Relaxed surfaces of ScNi4Si (Cmmm)

Miller indices refer to the conventional cell with roughly a = 4.9 Å, b = 7.9 Å, c = 3.9 Å. A slab's termination, or an adsorbate's site, needn't be the most stable one. Unless it was free, the lattice is the bulk crystal's, which may come from another functional.

A (110) slab with N added as an adsorbate (1 N, 16 Ni, 4 Sc and 4 Si atoms), relaxed in RPBE with the first 12 atoms held:
25
Lattice="3.9856 4.7171 0 -3.9856 4.7171 0 0 0 21.9079" pbc="T T F"
Ni 0 0.153 6.404
Ni 0 4.87 6.404
Si -1.993 6.039 6.87
Si 1.993 6.039 6.87
Ni -1.993 3.746 7.023
Ni 1.993 3.746 7.023
Ni 0 2.425 7.441
Ni 0 7.142 7.441
Sc 0 0 8.988
Ni -1.993 2.359 8.988
Ni 1.993 2.359 8.988
Sc 0 4.717 8.988
Ni -0.016 2.325 10.444
Ni 0.016 7.042 10.444
Ni -1.993 5.712 10.945
Si 1.993 3.435 11.022
Si -1.993 3.402 11.318
Ni 1.993 5.792 11.251
Ni 0.011 4.517 11.752
Ni -0.011 9.234 11.752
Sc 0.053 2.097 13.14
Sc -0.053 6.814 13.14
Ni 1.993 3.961 13.201
Ni -1.993 4.901 13.227
N -1.993 6.789 13.843

A (110) slab with N added as an adsorbate (1 N, 16 Ni, 4 Sc and 4 Si atoms), relaxed in RPBE with the first 12 atoms held:
25
Lattice="3.9856 4.7171 0 -3.9856 4.7171 0 0 0 21.9079" pbc="T T F"
Ni 0 0.153 6.404
Ni 0 4.87 6.404
Si -1.993 6.039 6.87
Si 1.993 6.039 6.87
Ni -1.993 3.746 7.023
Ni 1.993 3.746 7.023
Ni 0 2.425 7.441
Ni 0 7.142 7.441
Sc 0 0 8.988
Ni -1.993 2.359 8.988
Ni 1.993 2.359 8.988
Sc 0 4.717 8.988
Ni 0 7.073 10.408
Ni 0 2.285 10.468
Si -1.944 3.416 11.129
Si 1.944 3.416 11.129
Ni -1.921 5.787 11.131
Ni 1.921 5.787 11.131
Ni 0 9.261 11.61
Ni 0 4.478 11.983
Sc 0 1.894 13.15
Sc 0 7.062 13.097
Ni -2.123 4.358 13.223
Ni 2.123 4.358 13.223
N 0 9.231 13.702

A (110) slab (16 Ni, 4 Sc and 4 Si atoms), relaxed in RPBE with the first 12 atoms held:
24
Lattice="3.9856 4.7171 0 -3.9856 4.7171 0 0 0 21.9079" pbc="T T F"
Ni 0 0.153 6.404
Ni 0 4.87 6.404
Si -1.993 6.039 6.87
Si 1.993 6.039 6.87
Ni -1.993 3.746 7.023
Ni 1.993 3.746 7.023
Ni 0 2.425 7.441
Ni 0 7.142 7.441
Sc 0 0 8.988
Ni -1.993 2.359 8.988
Ni 1.993 2.359 8.988
Sc 0 4.717 8.988
Ni 0 2.332 10.417
Ni 0 7.05 10.417
Si -1.993 3.436 11.087
Si 1.993 3.437 11.085
Ni -1.993 5.803 11.186
Ni 1.993 5.803 11.188
Ni 0 4.524 11.816
Ni 0 9.242 11.816
Sc 0.002 2.156 12.995
Sc -0.002 6.873 12.995
Ni 1.993 4.247 13.21
Ni -1.993 4.251 13.211
